Relaxed structures from a DFT study of an O vacancy holding one H in amorphous In-Ga oxide (In:Ga = 1:5)

They can include metastable forms and reference structures, such as a clean host or a free molecule. Learned potentials proposed many of the starting structures, and made any amorphous part.

A periodic cell (Ga60HIn12O107, charge +1), relaxed in r2SCAN:
180
Lattice="12.9607 0 0 0 12.9607 0 0 0 12.9607" pbc="T T T"
O 4.963 11.811 0.109
O 12.924 2.294 0.228
Ga 5.455 0.893 0.269
O 3.247 5.09 0.37
Ga 12.04 3.919 0.497
O 10.6 9.906 0.532
Ga 4.54 6.378 0.773
O 7.851 10.75 0.883
Ga 3.086 12.301 0.893
O 10.806 6.781 1.033
Ga 8.577 12.699 0.966
O 5.171 2.923 1.101
O 0.622 4.951 1.106
O 7.894 7.376 1.144
O 3.479 7.847 1.076
Ga 11.524 11.838 1.112
O 2.472 2.674 1.193
Ga 9.428 2.985 1.249
O 7.997 4.161 1.315
O 1.008 8.008 1.286
O 5.603 9.38 1.332
In 12.059 8.619 1.43
O 2.594 10.604 1.621
Ga 6.139 11.196 1.587
O 4.276 0.559 1.707
Ga 0.538 1.513 1.81
O 6.86 12.953 1.829
O 8.825 1.446 1.894
O 1.644 0.017 1.98
O 5.827 5.728 1.988
O 12.618 10.63 2
Ga 6.33 3.959 2.123
O 10.813 4.034 2.073
O 11.946 0.491 2.175
Ga 1.847 4.153 2.236
Ga 4.033 9.552 2.23
O 9.901 11.853 2.199
In 9.305 9.817 2.325
Ga 3.796 2.203 2.44
Ga 10.305 5.848 2.516
Ga 1.982 7.434 2.75
Ga 1.157 11.326 2.717
H 2.318 5.877 2.797
Ga 7.246 7.207 2.897
O 4.946 11.147 3.043
O 0.572 2.965 3.069
O 3.51 3.982 3.224
O 10.884 8.563 3.195
Ga 7.472 1.068 3.277
O 7.727 9.037 3.365
O 3.254 8.604 3.544
O 6.572 2.77 3.568
O 8.743 6.128 3.553
In 10.771 0.112 3.825
O 11.586 5.812 3.83
O 3.634 1.326 4.096
O 0.732 7.581 4.098
In 11.889 3.687 4.235
O 5.924 7.295 4.235
Ga 4.608 12.596 4.157
O 8.888 0.784 4.386
O 0.832 11.361 4.519
Ga 11.778 7.561 4.55
O 6.28 0.312 4.691
Ga 3.72 4.998 4.769
O 9.901 3.851 5.013
Ga 7.119 9.405 5.077
O 10.889 11.421 5.148
O 11.459 1.618 5.186
Ga 4.101 8.284 5.168
O 5.492 4.789 5.343
Ga 9.455 5.595 5.284
Ga 6.123 3.042 5.368
O 3.247 6.617 5.401
Ga 12.442 10.501 5.56
O 7.939 10.948 5.635
O 3.765 11.883 5.581
Ga 3.15 2.164 5.677
O 5.38 9.52 5.685
O 2.594 3.917 5.81
Ga 6.538 6.481 5.761
Ga 1.442 7.767 5.831
O 12.5 8.705 5.923
In 9.309 1.999 6.003
O 10.559 6.905 5.983
O 7.798 7.967 6.019
O 12.805 3.761 6.18
Ga 7.066 12.498 6.207
O 2.724 8.994 6.307
In 1.87 12.156 6.272
O 7.955 5.478 6.438
O 4.848 2.22 6.466
O 7.439 2.781 6.634
Ga 9.621 11.466 6.557
O 2.053 1.22 6.733
O 0.66 6.388 6.808
Ga 12.087 2.229 6.864
O 8.659 0.1 6.954
Ga 1.301 4.646 7.047
O 0.271 11.094 7.12
O 5.521 7.04 7.233
O 9.899 9.681 7.239
In 4.363 10.586 7.217
Ga 8.814 8.259 7.473
O 5.891 12.136 7.615
O 10.439 2.49 7.675
Ga 7.524 4.262 7.74
In 11.795 7.079 7.707
O 12.866 1.016 7.969
Ga 4.456 5.828 8.028
O 2.678 11.388 8.14
O 10.826 11.807 8.05
Ga 5.024 2.585 8.28
O 2.827 5.19 8.259
O 5.709 4.357 8.351
Ga 1.589 1.722 8.526
O 0.962 3.567 8.639
O 9.732 7.135 8.623
Ga 1.208 10.34 8.559
O 7.565 9.075 8.679
Ga 6.077 7.976 8.845
O 12.212 8.888 8.809
Ga 10.883 10.117 8.758
O 4.767 9.309 8.875
O 3.366 2.441 9.007
O 8.809 4.34 9.041
Ga 12.106 12.694 8.987
O 1.825 8.733 9.261
Ga 6.159 12.748 9.331
O 6.159 1.668 9.409
Ga 10 2.853 9.408
O 12.5 6.122 9.476
O 6.97 6.496 9.717
O 4.483 6.841 9.709
Ga 2.735 4.066 9.761
Ga 8.773 6.086 9.773
O 0.18 11.356 9.835
Ga 3.493 8.477 9.939
O 7.741 11.989 10.007
O 1.573 0.852 10.122
O 10.922 0.44 10.195
Ga 12.776 4.422 10.162
Ga 7.911 10.063 10.23
O 8.733 1.846 10.302
O 11.583 3.057 10.266
O 9.918 10.438 10.321
O 4.61 12.294 10.305
In 0.245 7.963 10.472
Ga 9.166 0.024 10.678
Ga 5.587 5.518 10.747
Ga 3.155 0.471 10.869
Ga 7.087 2.427 10.962
O 4.189 4.263 10.97
O 1.475 4.263 11.103
O 6.271 9.905 11.187
O 6.861 4.208 11.395
O 9.273 5.863 11.527
O 8.505 8.694 11.495
Ga 4.717 10.83 11.484
O 11.433 8.01 11.616
O 3.557 9.363 11.581
Ga 0.73 11.423 11.642
O 1.775 7.11 11.695
Ga 10.184 9.346 11.8
In 11.528 1.365 11.943
O 4.054 1.605 12.036
O 12.209 5.15 11.999
O 0.763 9.624 12.01
O 2.427 12.143 12.097
Ga 10.886 6.372 12.201
O 6.936 1.155 12.252
O 5.789 6.613 12.323
Ga 1.5 5.496 12.516
O 12.398 12.381 12.537
O 9.65 12.879 12.468
O 10.417 3.014 12.707
Ga 3.771 3.35 12.699
Ga 2.16 8.627 12.814
In 7.669 5.641 12.864
In 6.941 8.794 12.855

A periodic cell (Ga60HIn12O107, charge +1), relaxed in HSE06:
180
Lattice="12.9607 0 0 0 12.9607 0 0 0 12.9607" pbc="T T T"
O 4.958 11.821 0.109
O 12.896 2.278 0.236
Ga 5.438 0.901 0.253
O 3.242 5.091 0.356
Ga 12.026 3.911 0.48
O 10.614 9.902 0.551
Ga 4.533 6.376 0.779
O 7.856 10.757 0.924
Ga 3.076 12.315 0.899
O 10.811 6.805 1.032
Ga 8.584 12.702 0.982
O 5.152 2.925 1.101
O 0.619 4.943 1.085
O 7.865 7.359 1.142
O 3.488 7.862 1.054
Ga 11.539 11.831 1.137
O 2.464 2.676 1.185
Ga 9.41 2.993 1.232
O 7.973 4.159 1.288
O 1.012 8.029 1.296
O 5.6 9.411 1.334
In 12.069 8.623 1.45
O 2.599 10.633 1.646
Ga 6.131 11.223 1.595
O 4.268 0.569 1.691
O 6.865 0.005 1.829
Ga 0.515 1.51 1.818
O 8.823 1.454 1.889
O 1.635 0.032 1.988
O 10.796 4.048 2.035
O 5.797 5.713 1.997
O 12.631 10.63 2.018
Ga 6.318 3.958 2.111
O 11.948 0.473 2.203
Ga 1.825 4.141 2.222
Ga 4.031 9.566 2.224
O 9.91 11.856 2.208
Ga 3.781 2.203 2.434
In 9.33 9.834 2.352
Ga 10.331 5.849 2.504
Ga 1.163 11.343 2.731
H 2.356 5.893 2.76
Ga 1.983 7.439 2.752
Ga 7.285 7.206 2.908
O 4.944 11.168 3.045
O 0.544 2.972 3.057
O 3.464 3.973 3.228
O 10.9 8.566 3.201
Ga 7.477 1.08 3.274
O 7.769 9.031 3.377
O 8.776 6.127 3.543
O 3.265 8.603 3.53
O 6.57 2.773 3.561
In 10.774 0.113 3.845
O 11.607 5.803 3.814
O 3.649 1.327 4.096
O 0.737 7.559 4.101
O 5.973 7.3 4.231
Ga 4.625 12.603 4.173
In 11.9 3.697 4.253
O 8.9 0.806 4.374
O 0.849 11.371 4.531
Ga 11.788 7.552 4.55
O 6.299 0.306 4.694
Ga 3.71 4.995 4.764
O 9.922 3.855 5.014
Ga 7.121 9.382 5.08
O 11.458 1.621 5.189
Ga 4.072 8.297 5.17
O 10.904 11.422 5.155
O 5.482 4.789 5.327
Ga 9.462 5.594 5.276
Ga 6.124 3.053 5.358
O 3.25 6.619 5.378
Ga 12.462 10.508 5.568
O 7.939 10.929 5.643
O 3.787 11.881 5.591
Ga 3.155 2.162 5.679
O 5.377 9.5 5.687
O 2.602 3.913 5.82
Ga 6.533 6.48 5.763
Ga 1.428 7.759 5.834
O 12.506 8.711 5.907
In 9.313 2.005 5.993
O 10.592 6.878 5.975
O 7.797 7.965 6.049
O 12.817 3.747 6.18
Ga 7.083 12.486 6.204
O 2.705 8.988 6.299
In 1.897 12.146 6.274
O 7.951 5.464 6.407
O 4.856 2.222 6.455
O 7.447 2.785 6.611
Ga 9.633 11.456 6.558
O 2.058 1.206 6.724
O 0.652 6.384 6.814
O 8.679 0.092 6.927
Ga 12.082 2.225 6.865
Ga 1.303 4.646 7.049
O 0.303 11.092 7.122
O 5.525 7.021 7.242
In 4.395 10.588 7.219
O 9.886 9.684 7.261
Ga 8.797 8.272 7.505
O 5.914 12.126 7.619
O 10.432 2.488 7.666
Ga 7.526 4.261 7.72
In 11.786 7.066 7.713
O 12.865 1.025 7.977
Ga 4.464 5.815 8.043
O 10.852 11.793 8.046
O 2.707 11.376 8.128
Ga 5.025 2.582 8.268
O 5.715 4.346 8.328
O 2.829 5.199 8.259
Ga 1.597 1.725 8.514
O 0.967 3.568 8.636
O 9.712 7.111 8.61
Ga 1.232 10.359 8.568
O 7.56 9.062 8.719
O 12.194 8.867 8.809
Ga 10.887 10.113 8.766
Ga 6.072 7.961 8.851
O 4.772 9.3 8.867
O 3.365 2.463 8.977
O 8.802 4.337 9.028
Ga 12.106 12.7 8.992
O 1.819 8.748 9.271
Ga 6.157 12.741 9.337
O 6.149 1.658 9.399
Ga 9.993 2.854 9.398
O 12.493 6.121 9.473
O 6.957 6.483 9.719
O 4.479 6.844 9.71
Ga 2.722 4.067 9.75
Ga 8.758 6.073 9.773
O 0.191 11.366 9.837
Ga 3.493 8.487 9.929
O 7.739 11.985 10.015
O 1.603 0.843 10.095
O 10.918 0.431 10.205
Ga 12.761 4.426 10.164
O 8.723 1.846 10.284
O 11.57 3.062 10.254
Ga 7.913 10.062 10.255
O 9.922 10.426 10.324
O 4.614 12.284 10.316
In 0.238 7.961 10.464
Ga 9.152 0.035 10.681
Ga 5.572 5.513 10.759
Ga 3.156 0.455 10.878
Ga 7.078 2.428 10.947
O 4.173 4.261 10.964
O 1.461 4.276 11.09
O 6.28 9.905 11.219
O 6.855 4.204 11.376
O 9.255 5.885 11.532
O 8.514 8.728 11.537
Ga 4.726 10.822 11.498
O 11.428 8.012 11.602
O 3.548 9.372 11.567
O 1.745 7.109 11.697
Ga 0.722 11.419 11.651
Ga 10.201 9.357 11.813
In 11.506 1.347 11.955
O 4.04 1.609 12.03
O 12.172 5.141 11.995
O 0.766 9.623 12.007
O 2.409 12.155 12.111
O 6.913 1.168 12.238
Ga 10.875 6.385 12.203
O 5.778 6.582 12.329
Ga 1.508 5.49 12.51
O 12.381 12.369 12.546
O 9.627 12.882 12.465
O 10.406 2.986 12.698
Ga 3.763 3.35 12.698
Ga 2.156 8.616 12.803
In 7.649 5.642 12.853
In 6.972 8.836 12.901

A periodic cell (Ga60HIn12O107, net moment 1 μB), relaxed in r2SCAN:
180
Lattice="12.9607 0 0 0 12.9607 0 0 0 12.9607" pbc="T T T"
O 4.923 11.83 0.115
O 12.852 2.254 0.194
Ga 5.436 0.99 0.277
O 3.292 5.028 0.287
Ga 11.936 3.873 0.442
O 10.603 9.858 0.505
Ga 4.536 6.365 0.723
O 5.179 2.92 0.928
O 7.847 10.763 0.876
Ga 3.102 12.279 0.879
O 10.813 6.796 0.978
Ga 8.598 12.65 0.992
O 0.539 4.922 1.057
O 7.916 7.368 1.121
O 3.485 7.811 1.112
Ga 11.534 11.746 1.126
Ga 9.315 2.968 1.223
O 7.834 4.054 1.32
O 5.597 9.393 1.322
O 1.051 7.949 1.371
In 12.086 8.559 1.379
O 2.231 2.639 1.522
Ga 6.141 11.223 1.544
O 2.621 10.562 1.629
O 4.258 0.601 1.696
O 6.86 0.036 1.802
Ga 0.523 1.454 1.762
O 5.857 5.754 1.897
O 1.624 12.903 1.905
O 8.939 1.377 1.953
O 10.686 4.076 1.969
O 12.638 10.538 1.999
O 11.965 0.368 2.162
Ga 6.118 3.926 2.233
O 9.906 11.771 2.202
Ga 4.077 9.579 2.296
In 9.294 9.735 2.27
Ga 1.432 4.08 2.447
Ga 3.701 2.186 2.474
Ga 10.286 5.872 2.461
Ga 1.161 11.29 2.694
Ga 2.125 7.41 2.778
Ga 7.239 7.182 2.859
H 3.007 5.992 3.029
O 4.971 11.174 3.031
O 0.191 2.806 3.071
O 10.907 8.478 3.155
Ga 7.5 1.062 3.287
O 4.416 3.736 3.324
O 7.71 9.022 3.348
O 8.749 6.141 3.532
O 6.803 2.799 3.632
O 3.317 8.618 3.62
In 10.744 0.105 3.795
O 11.583 5.761 3.759
O 3.47 1.221 4.092
O 0.858 7.339 4.125
O 5.947 7.212 4.21
Ga 4.579 12.596 4.167
In 11.746 3.661 4.282
O 8.854 0.666 4.439
Ga 3.691 5.054 4.436
Ga 11.83 7.482 4.496
O 0.832 11.384 4.493
O 6.242 0.319 4.686
O 9.811 3.837 5.02
Ga 7.137 9.44 5.056
O 10.874 11.413 5.143
O 11.366 1.578 5.23
Ga 6.071 3.082 5.323
Ga 9.443 5.604 5.26
Ga 4.116 8.252 5.262
O 2.544 3.96 5.527
Ga 12.441 10.523 5.519
Ga 3.113 2.202 5.614
O 5.388 4.838 5.564
O 3.438 6.506 5.593
O 7.929 10.975 5.632
O 3.736 11.817 5.557
O 5.402 9.504 5.694
Ga 6.638 6.582 5.773
O 12.545 8.712 5.786
O 10.64 6.838 5.94
Ga 1.375 7.806 5.873
In 9.253 1.964 6.015
O 7.879 8.017 5.988
O 12.776 3.741 6.171
Ga 7.054 12.523 6.2
O 2.712 8.95 6.341
In 1.857 12.201 6.252
O 4.796 2.236 6.413
O 7.976 5.494 6.437
O 7.395 2.778 6.603
Ga 9.616 11.474 6.563
O 2.019 1.272 6.699
O 0.639 6.396 6.828
Ga 12.053 2.209 6.869
Ga 1.305 4.65 6.941
O 8.634 0.086 7.009
O 0.292 11.063 7.084
Ga 4.433 5.571 7.167
O 5.535 7.048 7.203
In 4.364 10.617 7.221
O 9.844 9.69 7.268
Ga 8.723 8.305 7.559
O 5.862 12.17 7.6
O 10.408 2.488 7.668
Ga 7.498 4.254 7.717
In 11.735 7.019 7.726
O 12.857 1.008 7.965
O 2.92 5.141 8.045
O 10.867 11.79 8.027
O 2.663 11.444 8.122
Ga 5.013 2.591 8.239
O 5.693 4.347 8.267
Ga 1.58 1.744 8.509
O 0.986 3.599 8.583
O 9.682 7.123 8.614
Ga 1.223 10.371 8.551
O 7.437 9.052 8.7
Ga 5.915 7.916 8.836
O 12.18 8.845 8.772
Ga 10.881 10.108 8.756
O 4.707 9.382 8.871
O 3.355 2.437 8.981
O 8.793 4.32 9.026
Ga 12.102 12.698 9.007
O 1.791 8.78 9.307
Ga 6.116 12.755 9.331
O 6.134 1.667 9.373
Ga 9.986 2.842 9.404
O 12.473 6.102 9.475
Ga 2.74 4.141 9.614
O 6.961 6.467 9.634
Ga 8.737 6.055 9.773
O 4.482 6.978 9.796
O 0.162 11.33 9.841
Ga 3.472 8.511 9.968
O 7.693 11.969 9.988
O 1.528 0.845 10.087
Ga 12.763 4.399 10.149
O 10.877 0.409 10.186
O 11.589 3.015 10.226
Ga 7.834 10.049 10.23
O 8.703 1.832 10.268
O 9.879 10.42 10.297
O 4.568 12.312 10.309
In 0.225 7.941 10.468
Ga 5.558 5.592 10.594
Ga 9.108 0.01 10.66
O 4.205 4.31 10.806
Ga 3.1 0.482 10.855
Ga 7.063 2.439 10.914
O 1.497 4.311 11.015
O 6.214 9.921 11.216
O 6.779 4.205 11.353
O 9.191 5.846 11.543
O 11.372 7.978 11.539
O 8.451 8.701 11.484
Ga 4.663 10.85 11.495
O 3.494 9.393 11.626
Ga 0.711 11.373 11.657
O 1.715 7.086 11.751
Ga 10.141 9.326 11.773
O 12.121 5.087 11.946
In 11.446 1.29 11.967
O 3.947 1.641 12.034
O 0.702 9.581 12.086
O 2.402 12.127 12.079
O 6.865 1.134 12.163
Ga 10.834 6.344 12.156
O 5.789 6.633 12.281
O 9.598 12.865 12.445
Ga 3.989 3.448 12.479
Ga 1.527 5.422 12.522
O 12.35 12.31 12.526
O 10.316 2.942 12.67
In 6.854 8.702 12.812
In 7.574 5.554 12.898
Ga 2.145 8.6 12.856

A periodic cell (Ga60HIn12O107, net moment 1 μB), relaxed in HSE06:
180
Lattice="12.9607 0 0 0 12.9607 0 0 0 12.9607" pbc="T T T"
O 4.915 11.837 0.121
O 12.824 2.232 0.201
Ga 5.43 1.007 0.272
O 3.296 5.022 0.259
Ga 11.925 3.862 0.417
O 10.615 9.85 0.529
Ga 4.523 6.36 0.731
O 5.181 2.924 0.9
O 7.86 10.796 0.92
Ga 3.094 12.289 0.89
O 0.54 4.908 1.024
O 10.825 6.822 0.982
Ga 8.602 12.654 1.006
O 7.89 7.345 1.116
O 3.495 7.832 1.074
Ga 9.306 2.972 1.207
Ga 11.555 11.743 1.162
O 7.819 4.045 1.31
O 5.61 9.415 1.318
O 1.055 7.963 1.372
In 12.095 8.564 1.411
Ga 6.142 11.245 1.541
O 2.197 2.626 1.557
O 4.247 0.618 1.678
O 2.63 10.585 1.655
O 6.853 0.062 1.798
Ga 0.513 1.46 1.776
O 8.934 1.385 1.945
O 10.67 4.1 1.914
O 5.835 5.737 1.888
O 1.618 12.91 1.918
O 12.656 10.537 2.019
O 11.979 0.356 2.2
Ga 6.098 3.919 2.218
O 9.925 11.78 2.215
Ga 4.083 9.584 2.279
In 9.306 9.761 2.281
Ga 1.407 4.089 2.441
Ga 3.674 2.173 2.483
Ga 10.312 5.871 2.45
Ga 1.172 11.301 2.712
Ga 2.115 7.417 2.781
Ga 7.282 7.183 2.867
H 2.952 5.986 2.966
O 4.976 11.184 3.025
O 0.145 2.833 3.057
O 10.913 8.491 3.165
Ga 7.504 1.073 3.281
O 4.384 3.738 3.286
O 7.751 9.016 3.36
O 8.784 6.143 3.525
O 6.771 2.791 3.623
O 3.337 8.605 3.595
In 10.752 0.11 3.818
O 11.593 5.758 3.757
O 3.493 1.21 4.103
O 0.844 7.363 4.123
O 5.995 7.199 4.201
Ga 4.603 12.588 4.179
In 11.763 3.676 4.317
O 8.867 0.693 4.425
Ga 3.683 5.018 4.434
Ga 11.822 7.486 4.501
O 0.849 11.385 4.51
O 6.263 0.304 4.692
O 9.831 3.84 5.021
Ga 7.145 9.426 5.058
O 11.37 1.58 5.245
Ga 4.097 8.247 5.249
O 10.888 11.422 5.159
Ga 6.082 3.071 5.327
Ga 9.453 5.603 5.252
O 2.551 3.936 5.541
O 5.383 4.812 5.548
Ga 12.454 10.535 5.534
Ga 3.123 2.18 5.629
O 3.463 6.486 5.55
O 7.933 10.961 5.639
O 3.757 11.806 5.563
O 5.403 9.477 5.686
Ga 6.645 6.588 5.777
O 12.535 8.726 5.785
O 10.656 6.822 5.942
Ga 1.343 7.817 5.872
In 9.264 1.965 6.01
O 7.877 8.02 6.017
O 12.784 3.732 6.183
Ga 7.07 12.511 6.203
O 2.703 8.927 6.322
In 1.885 12.182 6.256
O 4.81 2.218 6.411
O 7.976 5.483 6.409
O 7.414 2.777 6.59
Ga 9.627 11.467 6.571
O 2.025 1.246 6.7
O 0.627 6.396 6.819
Ga 12.048 2.209 6.885
Ga 1.309 4.656 6.943
O 8.653 0.079 6.988
Ga 4.44 5.547 7.139
O 0.318 11.067 7.092
O 5.538 7.022 7.204
In 4.394 10.613 7.214
O 9.829 9.697 7.295
Ga 8.714 8.313 7.587
O 5.883 12.156 7.607
O 10.398 2.49 7.664
Ga 7.504 4.254 7.7
In 11.727 7.015 7.734
O 12.854 1.022 7.985
O 2.925 5.162 8.03
O 10.886 11.778 8.035
O 2.69 11.424 8.108
Ga 5.018 2.587 8.232
O 5.701 4.332 8.232
Ga 1.589 1.749 8.503
O 0.998 3.605 8.573
O 9.667 7.105 8.61
Ga 1.238 10.393 8.567
O 7.434 9.036 8.739
Ga 5.908 7.902 8.832
O 12.161 8.832 8.777
O 4.709 9.37 8.846
Ga 10.877 10.104 8.773
O 3.356 2.467 8.948
O 8.783 4.322 9.02
Ga 12.099 12.707 9.018
O 1.782 8.795 9.313
Ga 6.113 12.747 9.339
O 6.125 1.657 9.368
Ga 9.979 2.85 9.399
O 12.478 6.109 9.466
Ga 2.733 4.154 9.591
O 6.952 6.455 9.634
Ga 8.726 6.046 9.779
O 4.483 7 9.814
O 0.173 11.347 9.85
Ga 3.469 8.531 9.954
O 7.691 11.967 10
O 1.563 0.839 10.066
Ga 12.751 4.411 10.15
O 10.872 0.406 10.202
O 11.581 3.032 10.202
O 8.693 1.838 10.254
Ga 7.832 10.048 10.257
O 9.876 10.403 10.309
O 4.569 12.303 10.319
In 0.215 7.943 10.464
Ga 5.55 5.609 10.603
Ga 9.092 0.027 10.667
O 4.201 4.324 10.78
Ga 3.105 0.472 10.87
Ga 7.054 2.44 10.904
O 1.489 4.329 10.993
O 6.211 9.918 11.236
O 6.762 4.201 11.354
O 11.357 7.979 11.523
O 8.445 8.735 11.533
Ga 4.668 10.85 11.511
O 9.172 5.864 11.553
O 3.481 9.411 11.606
O 1.688 7.085 11.749
Ga 0.705 11.371 11.671
Ga 10.145 9.33 11.796
O 12.082 5.082 11.937
In 11.421 1.259 11.993
O 3.946 1.653 12.02
O 6.846 1.136 12.143
O 0.706 9.581 12.079
O 2.385 12.142 12.098
Ga 10.821 6.358 12.165
O 5.786 6.627 12.288
Ga 4.02 3.459 12.445
O 9.579 12.874 12.446
Ga 1.538 5.415 12.508
O 12.335 12.294 12.544
O 10.306 2.914 12.658
Ga 2.14 8.589 12.84
In 6.829 8.674 12.816
In 7.558 5.541 12.9

A periodic cell (Ga60HIn12O107, charge -1), relaxed in r2SCAN:
180
Lattice="12.9607 0 0 0 12.9607 0 0 0 12.9607" pbc="T T T"
O 4.925 11.833 0.131
O 12.858 2.267 0.206
O 3.297 5.044 0.306
Ga 5.479 1.041 0.356
Ga 11.948 3.883 0.495
O 10.617 9.855 0.517
Ga 4.526 6.403 0.704
O 3.595 7.971 0.925
O 7.89 10.862 0.893
Ga 3.122 12.308 0.906
O 5.175 2.967 0.987
O 10.839 6.816 1.016
Ga 8.611 12.697 0.997
O 0.555 4.922 1.113
O 7.93 7.339 1.128
Ga 11.56 11.767 1.145
Ga 9.295 2.996 1.247
O 1.086 8.012 1.327
O 7.801 4.064 1.37
In 12.106 8.574 1.413
O 5.72 9.4 1.36
Ga 6.173 11.25 1.534
O 2.209 2.639 1.615
O 2.632 10.585 1.607
O 4.259 0.636 1.729
O 6.848 0.099 1.814
Ga 0.541 1.472 1.78
O 5.831 5.803 1.928
O 1.638 12.915 1.94
O 8.963 1.394 1.983
O 10.657 4.115 1.986
O 12.659 10.552 2.009
O 11.987 0.379 2.18
Ga 4.105 9.57 2.192
In 9.284 9.76 2.249
O 9.938 11.788 2.215
Ga 6.07 3.982 2.326
Ga 3.705 2.212 2.543
Ga 1.405 4.094 2.55
Ga 10.267 5.902 2.494
H 3.064 6.203 2.614
Ga 2.125 7.456 2.736
Ga 1.194 11.287 2.704
Ga 7.224 7.176 2.863
O 0.099 2.832 3.047
O 4.967 11.19 2.984
O 10.921 8.501 3.178
Ga 7.501 1.083 3.317
O 7.758 8.991 3.359
O 4.416 3.74 3.46
O 3.342 8.655 3.549
O 8.737 6.144 3.58
O 6.814 2.818 3.679
In 10.748 0.119 3.802
O 11.572 5.771 3.791
Ga 2.988 4.872 4.143
O 0.85 7.371 4.075
O 3.493 1.218 4.154
Ga 4.588 12.573 4.157
In 11.718 3.669 4.314
O 5.97 7.224 4.273
O 8.864 0.685 4.459
Ga 11.839 7.498 4.508
O 0.855 11.362 4.505
O 6.253 0.285 4.687
O 9.809 3.852 5.081
Ga 4.245 8.127 5.099
Ga 7.167 9.411 5.058
O 10.89 11.42 5.153
O 11.37 1.575 5.253
Ga 9.457 5.627 5.313
O 3.372 6.358 5.29
Ga 6.107 3.113 5.38
Ga 12.45 10.519 5.521
O 3.732 11.793 5.54
O 5.417 9.51 5.591
O 7.963 10.956 5.616
Ga 3.222 2.145 5.728
O 2.663 3.904 5.813
O 5.606 4.835 5.789
Ga 6.646 6.512 5.848
Ga 1.429 7.773 5.816
O 12.595 8.71 5.803
O 10.657 6.878 5.96
O 7.855 8.002 6.04
In 9.258 1.95 6.063
O 12.793 3.728 6.187
Ga 7.048 12.479 6.2
O 2.86 8.782 6.278
In 1.87 12.176 6.276
O 4.9 2.202 6.5
O 8.082 5.568 6.585
Ga 9.623 11.465 6.564
O 7.451 2.805 6.664
O 2.086 1.218 6.768
Ga 4.214 5.57 6.848
O 0.651 6.384 6.785
Ga 12.073 2.196 6.885
O 8.62 0.061 7.021
Ga 1.291 4.638 7.021
O 5.379 7.045 7.129
In 4.344 10.499 7.137
O 0.276 11.069 7.096
O 9.859 9.685 7.279
Ga 8.742 8.291 7.583
O 5.858 12.087 7.585
O 10.44 2.439 7.705
In 11.783 7.059 7.725
Ga 7.535 4.276 7.787
O 12.895 1.016 7.988
O 10.858 11.8 8.045
O 2.921 5.259 8.085
O 2.666 11.329 8.09
Ga 5.077 2.615 8.32
Ga 1.623 1.756 8.54
O 5.829 4.298 8.547
O 0.999 3.608 8.627
Ga 1.19 10.322 8.562
O 9.758 7.179 8.663
O 7.436 9.03 8.706
Ga 5.9 7.865 8.767
O 12.222 8.893 8.782
O 4.733 9.359 8.831
Ga 10.876 10.116 8.774
O 3.377 2.508 8.971
Ga 12.117 12.7 9.003
O 8.896 4.335 9.058
O 1.8 8.717 9.273
Ga 6.113 12.691 9.302
O 6.139 1.589 9.423
Ga 10.018 2.837 9.433
O 12.498 6.102 9.47
Ga 2.765 4.201 9.626
O 7.035 6.458 9.555
Ga 8.81 6.07 9.782
O 4.554 6.979 9.836
O 0.191 11.354 9.842
Ga 3.5 8.493 9.92
O 7.699 11.943 10.002
O 1.587 0.858 10.111
O 10.908 0.402 10.201
Ga 12.776 4.411 10.195
Ga 7.812 10.024 10.243
O 8.728 1.802 10.264
O 11.617 3.01 10.267
O 9.886 10.421 10.318
O 4.571 12.31 10.313
Ga 5.636 5.459 10.403
In 0.233 7.935 10.482
Ga 9.139 12.936 10.653
O 4.206 4.327 10.834
Ga 3.146 0.503 10.901
Ga 7.088 2.389 10.922
O 1.512 4.336 11.039
O 6.202 9.913 11.235
O 6.807 4.161 11.346
O 11.364 7.971 11.534
O 8.442 8.71 11.509
O 3.454 9.455 11.53
Ga 4.664 10.863 11.501
O 9.198 5.86 11.57
Ga 0.731 11.404 11.658
O 1.706 7.083 11.762
Ga 10.138 9.321 11.791
In 11.443 1.307 11.988
O 12.132 5.099 11.987
O 0.703 9.604 12.044
O 3.996 1.669 12.069
O 2.41 12.167 12.111
O 6.911 1.157 12.241
Ga 10.836 6.352 12.199
O 5.821 6.6 12.267
O 9.622 12.893 12.448
Ga 4.027 3.482 12.499
O 12.366 12.325 12.539
Ga 1.53 5.428 12.566
O 10.315 2.962 12.703
Ga 2.162 8.64 12.793
In 6.783 8.579 12.763
In 7.557 5.513 12.896
